Relaxed surfaces of Mo3NiB3 (Cmcm)

Miller indices refer to the conventional cell with roughly a = 3.2 Å, b = 8.5 Å, c = 10.8 Å. A slab's termination, or an adsorbate's site, needn't be the most stable one. Unless it was free, the lattice is the bulk crystal's, which may come from another functional.

A (130) slab with Mo2 beyond the crystal's formula (B30Mo32Ni10), relaxed in r2SCAN:
72
Lattice="6.3556 0 0 0 10.7305 0 0 0 27.1845" pbc="T T F"
Mo 0.146 2.683 7.646
B 5.626 1.091 8.903
B 5.626 4.275 8.903
Mo 1.541 1.189 9.17
Mo 1.541 4.176 9.17
B 1.581 8.048 9.22
Ni 3.916 0.016 9.38
Ni 3.916 5.349 9.38
Mo 3.962 2.683 9.482
B 2.203 6.462 9.465
B 2.203 9.634 9.465
Mo 3.866 8.048 9.579
Mo 6.302 6.528 9.714
Mo 6.302 9.567 9.714
B 6.274 2.683 9.781
B 3.273 1.108 10.986
B 3.273 4.258 10.986
Mo 5.562 1.13 11.227
Mo 5.562 4.235 11.227
B 5.614 8.048 11.245
Mo 1.595 2.683 11.472
Ni 1.599 5.369 11.472
Mo 1.598 8.048 11.526
Ni 1.599 10.726 11.472
B 3.93 2.683 11.758
Mo 3.94 6.538 11.76
Mo 3.94 9.558 11.76
B 6.272 6.491 11.973
B 6.272 9.605 11.973
B 0.887 1.107 13.086
B 0.887 4.258 13.086
Mo 3.182 1.166 13.313
Mo 3.182 4.199 13.313
B 3.229 8.048 13.352
Ni 5.564 0 13.592
Mo 5.581 2.683 13.598
Ni 5.564 5.365 13.592
Mo 5.547 8.048 13.587
B 1.544 2.683 13.832
Mo 1.591 6.531 13.871
Mo 1.591 9.565 13.871
B 3.886 6.473 14.099
B 3.886 9.623 14.099
B 4.856 1.126 15.211
B 4.856 4.24 15.211
Mo 0.833 1.172 15.425
Mo 0.833 4.193 15.425
B 0.842 8.048 15.427
Ni 3.173 0.004 15.712
Mo 3.174 2.683 15.659
Ni 3.173 5.361 15.712
Mo 3.178 8.048 15.712
B 5.515 2.683 15.939
Mo 5.566 6.496 15.957
Mo 5.566 9.6 15.957
B 1.5 6.473 16.198
B 1.5 9.623 16.198
B 4.855 8.048 17.404
Mo 4.827 1.163 17.47
Mo 4.827 4.202 17.47
Mo 0.907 2.683 17.605
B 2.569 1.097 17.719
B 2.569 4.268 17.719
Mo 0.811 8.048 17.702
Ni 0.857 5.381 17.804
Ni 0.857 10.715 17.804
B 3.192 2.683 17.964
Mo 3.232 6.554 18.014
Mo 3.232 9.542 18.014
B 5.503 6.456 18.282
B 5.503 9.64 18.282
Mo 4.627 8.048 19.538

A (130) slab with BMo3Ni beyond the crystal's formula (B28Mo30Ni10), relaxed in r2SCAN:
68
Lattice="6.3556 0 0 0 10.7305 0 0 0 23.9829" pbc="T T F"
B 3.277 1.049 7.386
B 5.537 8.061 7.63
Mo 5.513 1.122 7.65
Mo 5.487 4.214 7.654
B 6.145 6.487 7.743
Ni 1.548 0.011 7.806
Ni 1.456 5.393 7.836
B 3.914 2.602 7.943
Mo 1.561 2.668 7.906
Mo 1.476 8.035 7.989
B 6.192 9.61 7.964
Mo 3.908 9.591 8.116
Mo 3.927 6.525 8.157
B 0.874 1.123 9.394
B 0.881 4.261 9.378
Mo 3.202 4.199 9.5
Mo 3.182 1.154 9.65
B 3.23 8.054 9.655
Mo 5.529 2.687 9.842
Ni 5.575 5.377 9.884
Mo 5.57 8.057 9.939
Ni 5.571 10.723 9.879
B 1.535 2.691 10.151
Mo 1.566 6.535 10.183
Mo 1.551 9.549 10.178
B 3.895 6.487 10.389
B 3.887 9.6 10.388
B 4.865 1.104 11.488
B 4.856 4.267 11.476
Mo 0.801 1.176 11.711
Mo 0.806 4.2 11.706
B 0.847 8.042 11.769
Ni 3.182 0 11.991
Mo 3.19 2.687 11.984
Ni 3.182 5.365 11.991
Mo 3.173 8.044 11.999
B 5.517 2.688 12.214
Mo 5.558 6.531 12.277
Mo 5.562 9.555 12.272
B 1.507 6.464 12.507
B 1.498 9.626 12.495
B 2.477 1.13 13.595
B 2.468 4.244 13.594
Mo 4.813 1.181 13.805
Mo 4.797 4.196 13.8
B 4.828 8.04 13.832
Mo 0.793 2.674 14.044
Ni 0.793 0.007 14.104
Ni 0.789 5.354 14.099
Mo 0.835 8.044 14.141
B 3.134 2.677 14.328
Mo 3.182 9.577 14.333
Mo 3.162 6.532 14.483
B 5.483 6.469 14.605
B 5.489 9.608 14.589
Mo 2.436 4.205 15.826
Mo 2.455 1.139 15.867
B 0.171 1.12 16.018
Mo 4.887 2.695 15.994
B 2.449 8.128 16.04
Ni 4.908 5.338 16.147
Mo 4.803 8.063 16.077
B 0.218 4.243 16.24
Ni 4.816 10.719 16.177
Mo 0.876 6.517 16.328
Mo 0.851 9.608 16.333
B 0.827 2.669 16.353
B 3.086 9.681 16.597

A (130) slab with BMo3Ni beyond the crystal's formula (B28Mo30Ni10), relaxed in r2SCAN:
68
Lattice="6.3556 0 0 0 10.7305 0 0 0 23.9829" pbc="T T F"
B 3.312 1.07 7.31
B 3.312 4.296 7.31
B 3.888 2.683 7.425
Mo 5.518 1.179 7.682
Mo 5.518 4.187 7.682
Ni 1.591 0.045 7.794
Ni 1.591 5.32 7.794
Mo 1.657 2.683 7.905
Mo 1.506 8.048 7.964
Mo 3.925 6.427 8.137
Mo 3.925 9.668 8.137
B 6.257 6.414 8.225
B 6.257 9.682 8.225
B 0.888 1.113 9.401
B 0.888 4.252 9.401
Mo 3.212 1.157 9.612
Mo 3.212 4.208 9.612
B 3.26 8.048 9.592
Mo 5.555 8.048 9.787
Ni 5.57 0.009 9.93
Mo 5.55 2.683 9.901
Ni 5.57 5.357 9.93
Mo 1.581 6.537 10.134
Mo 1.581 9.559 10.134
B 1.561 2.683 10.162
B 3.889 6.497 10.386
B 3.889 9.599 10.386
B 4.872 1.113 11.534
B 4.872 4.252 11.534
Mo 0.814 1.174 11.731
Mo 0.814 4.191 11.731
B 0.83 8.048 11.694
Ni 3.182 0 11.991
Mo 3.193 2.683 12.012
Ni 3.182 5.365 11.991
Mo 3.17 8.048 11.971
B 5.533 2.683 12.289
Mo 5.55 6.539 12.252
Mo 5.55 9.557 12.252
B 1.492 6.478 12.449
B 1.492 9.617 12.449
B 2.475 1.131 13.597
B 2.475 4.234 13.597
Mo 4.783 1.172 13.849
Mo 4.783 4.193 13.849
B 4.803 8.048 13.821
Ni 0.794 5.374 14.053
Mo 0.813 8.048 14.082
Ni 0.794 10.722 14.053
Mo 0.809 2.683 14.196
B 3.104 2.683 14.391
Mo 3.151 6.523 14.371
Mo 3.151 9.573 14.371
B 5.476 6.478 14.582
B 5.476 9.617 14.582
B 0.107 1.048 15.758
Mo 2.439 1.062 15.845
B 0.107 4.317 15.758
Mo 2.439 4.303 15.845
Mo 4.858 2.683 16.019
Mo 4.706 8.048 16.078
Ni 4.773 5.41 16.189
Ni 4.773 10.685 16.189
Mo 0.846 6.544 16.301
Mo 0.846 9.552 16.301
B 2.476 8.048 16.558
B 3.052 6.435 16.673
B 3.052 9.661 16.673

A (130) slab with B2Mo6Ni2 beyond the crystal's formula (B32Mo36Ni12), relaxed in r2SCAN:
80
Lattice="6.3556 0 0 0 10.7305 0 0 0 25.6745" pbc="T T F"
B 1.541 8.048 7.422
Mo 1.554 1.177 7.45
Mo 1.554 4.189 7.45
B 2.153 6.483 7.623
B 2.153 9.613 7.623
Mo 3.836 2.683 7.713
Ni 3.843 5.417 7.658
Ni 3.843 10.679 7.658
Mo 3.833 8.048 7.789
B 0.01 2.683 7.899
Mo 6.274 6.53 7.959
Mo 6.274 9.566 7.959
B 3.262 1.107 9.189
B 3.262 4.258 9.189
Mo 5.575 1.143 9.315
Mo 5.575 4.222 9.315
B 5.601 8.048 9.456
Mo 1.583 2.683 9.681
Ni 1.605 5.377 9.675
Mo 1.59 8.048 9.743
Ni 1.605 10.719 9.675
B 3.929 2.683 9.945
Mo 3.931 6.543 9.99
Mo 3.931 9.553 9.99
B 6.272 6.49 10.185
B 6.272 9.606 10.185
B 0.883 1.107 11.272
B 0.883 4.258 11.272
Mo 3.188 1.16 11.504
Mo 3.188 4.205 11.504
B 3.227 8.048 11.577
Ni 5.57 0.006 11.755
Mo 5.561 2.683 11.761
Ni 5.57 5.36 11.755
Mo 5.552 8.048 11.786
B 1.551 2.683 12.037
Mo 1.582 6.528 12.08
Mo 1.582 9.567 12.08
B 3.891 6.48 12.314
B 3.891 9.615 12.314
B 4.855 1.115 13.361
B 4.855 4.25 13.361
Mo 0.808 1.163 13.594
Mo 0.808 4.202 13.594
B 0.839 8.048 13.638
Mo 3.194 2.683 13.889
Ni 3.176 5.371 13.919
Mo 3.185 8.048 13.914
Ni 3.176 10.725 13.919
B 5.519 2.683 14.097
Mo 5.558 6.525 14.17
Mo 5.558 9.57 14.17
B 1.507 6.472 14.402
B 1.507 9.624 14.402
B 2.474 1.125 15.49
B 2.474 4.24 15.49
Mo 4.815 1.178 15.685
Mo 4.815 4.188 15.685
B 4.817 8.048 15.729
Mo 0.801 2.683 15.932
Ni 0.786 0.011 15.999
Ni 0.786 5.354 15.999
Mo 0.807 8.048 15.993
B 3.145 2.683 16.218
Mo 3.171 6.509 16.36
Mo 3.171 9.587 16.36
B 5.484 6.472 16.485
B 5.484 9.623 16.485
Mo 2.471 1.165 17.716
Mo 2.471 4.201 17.716
B 2.38 8.048 17.775
Mo 4.913 2.683 17.885
Ni 4.903 0.052 18.016
Ni 4.903 5.313 18.016
Mo 4.91 8.048 17.961
B 0.238 1.118 18.052
B 0.238 4.248 18.052
Mo 0.836 6.542 18.224
Mo 0.836 9.554 18.224
B 0.85 2.683 18.253

A (130) slab with B2Mo8Ni2 beyond the crystal's formula (B26Mo32Ni10), relaxed in r2SCAN:
68
Lattice="6.3556 0 0 0 10.7305 0 0 0 26.608" pbc="T T F"
Mo 3.257 8.002 8.213
B 0.908 1.078 8.674
Mo 3.078 4.231 8.95
Mo 3.128 1.12 8.959
Ni 5.575 0.029 9.102
Ni 5.508 5.355 9.111
Mo 5.528 2.666 9.2
Mo 5.516 8.05 9.23
B 1.54 2.615 9.257
Mo 1.556 9.606 9.417
Mo 1.557 6.491 9.465
B 3.904 6.45 9.62
B 3.904 9.649 9.584
B 4.851 1.112 10.697
B 4.852 4.261 10.675
Mo 0.817 4.195 10.828
Mo 0.801 1.165 10.961
B 0.865 8.05 10.977
Ni 3.183 0.013 11.219
Mo 3.148 2.689 11.162
Ni 3.185 5.357 11.227
Mo 3.171 8.055 11.218
B 5.502 2.688 11.453
Mo 5.54 6.536 11.484
Mo 5.534 9.547 11.483
B 1.5 6.482 11.717
B 1.496 9.609 11.703
B 2.481 1.116 12.815
B 2.471 4.25 12.807
Mo 4.775 1.174 13.022
Mo 4.783 4.194 13.016
B 4.816 8.044 13.065
Ni 0.799 0 13.304
Mo 0.792 2.686 13.292
Ni 0.799 5.365 13.304
Mo 0.807 8.045 13.316
B 3.138 2.687 13.543
Mo 3.172 6.536 13.592
Mo 3.18 9.557 13.586
B 5.484 6.48 13.801
B 5.473 9.615 13.793
B 0.103 1.122 14.905
B 0.099 4.248 14.891
Mo 2.421 1.183 15.125
Mo 2.415 4.195 15.124
B 2.453 8.043 15.155
Mo 4.784 2.676 15.39
Ni 4.77 5.374 15.381
Mo 4.807 8.042 15.446
Ni 4.772 10.718 15.389
B 0.734 2.68 15.631
Mo 0.798 9.565 15.647
Mo 0.782 6.536 15.78
B 3.102 6.47 15.933
B 3.104 9.619 15.911
B 4.05 1.081 17.024
B 4.051 4.281 16.987
Mo 0.042 4.239 17.143
Mo 0.043 1.125 17.191
Mo 2.439 2.681 17.378
B 0.059 8.115 17.351
Mo 2.427 8.064 17.408
Ni 2.446 5.376 17.497
Ni 2.38 10.702 17.506
Mo 4.827 9.611 17.649
Mo 4.877 6.499 17.658
B 0.691 9.652 17.934
Mo 4.697 2.729 18.395

A (130) slab with B2Mo6Ni2 beyond the crystal's formula (B32Mo36Ni12), relaxed in r2SCAN:
80
Lattice="6.3556 0 0 0 10.7305 0 0 0 26.085" pbc="T T F"
B 3.292 1.103 7.356
Mo 5.521 1.105 7.676
Mo 5.493 4.241 7.67
Ni 1.587 0.038 7.816
Ni 1.51 5.363 7.828
B 3.942 2.625 7.94
Mo 1.584 2.672 7.904
Mo 1.535 8.058 7.972
Mo 3.907 9.666 8.144
Mo 3.926 6.431 8.187
B 6.241 6.459 8.246
B 6.247 9.653 8.225
B 0.878 1.121 9.41
B 0.881 4.259 9.392
Mo 3.217 4.217 9.497
Mo 3.195 1.152 9.64
B 3.256 8.051 9.611
Mo 5.551 8.057 9.805
Ni 5.574 0.004 9.936
Mo 5.535 2.689 9.865
Ni 5.577 5.366 9.943
B 1.547 2.694 10.156
Mo 1.58 6.537 10.151
Mo 1.568 9.552 10.155
B 3.89 6.494 10.398
B 3.882 9.603 10.396
B 4.861 1.106 11.518
B 4.856 4.247 11.504
Mo 0.803 1.177 11.717
Mo 0.81 4.193 11.717
B 0.834 8.043 11.721
Mo 3.177 2.685 12.005
Ni 3.179 5.356 11.963
Mo 3.174 8.041 11.975
Ni 3.17 10.727 11.993
B 5.525 2.685 12.243
Mo 5.553 6.523 12.279
Mo 5.55 9.562 12.273
B 1.496 6.473 12.482
B 1.494 9.601 12.484
B 2.487 1.129 13.601
B 2.486 4.257 13.603
Mo 4.787 1.169 13.812
Mo 4.784 4.207 13.806
B 4.812 8.045 13.842
Ni 0.811 0.003 14.092
Mo 0.807 2.689 14.11
Ni 0.802 5.374 14.122
Mo 0.804 8.046 14.08
B 3.148 2.688 14.364
Mo 3.171 6.538 14.368
Mo 3.179 9.554 14.368
B 5.481 6.483 14.581
B 5.475 9.625 14.567
B 0.099 1.127 15.689
B 0.091 4.236 15.687
Mo 2.413 1.178 15.93
Mo 2.402 4.194 15.934
B 2.434 8.037 15.929
Ni 4.76 5.364 16.142
Ni 4.763 10.726 16.149
Mo 4.802 8.042 16.22
Mo 4.786 2.673 16.28
Mo 0.786 9.578 16.445
B 0.726 2.679 16.474
Mo 0.764 6.514 16.588
B 3.1 6.472 16.693
B 3.103 9.609 16.675
B 4.096 4.271 17.839
Mo 0.075 1.064 17.941
B 4.09 1.077 17.86
Mo 0.056 4.3 17.898
Mo 2.446 2.673 18.113
B 0.039 8.105 18.145
Mo 2.398 8.058 18.181
Ni 2.471 5.368 18.257
Ni 2.394 10.693 18.269
Mo 4.844 6.49 18.415
Mo 4.815 9.625 18.409
B 0.69 9.628 18.729
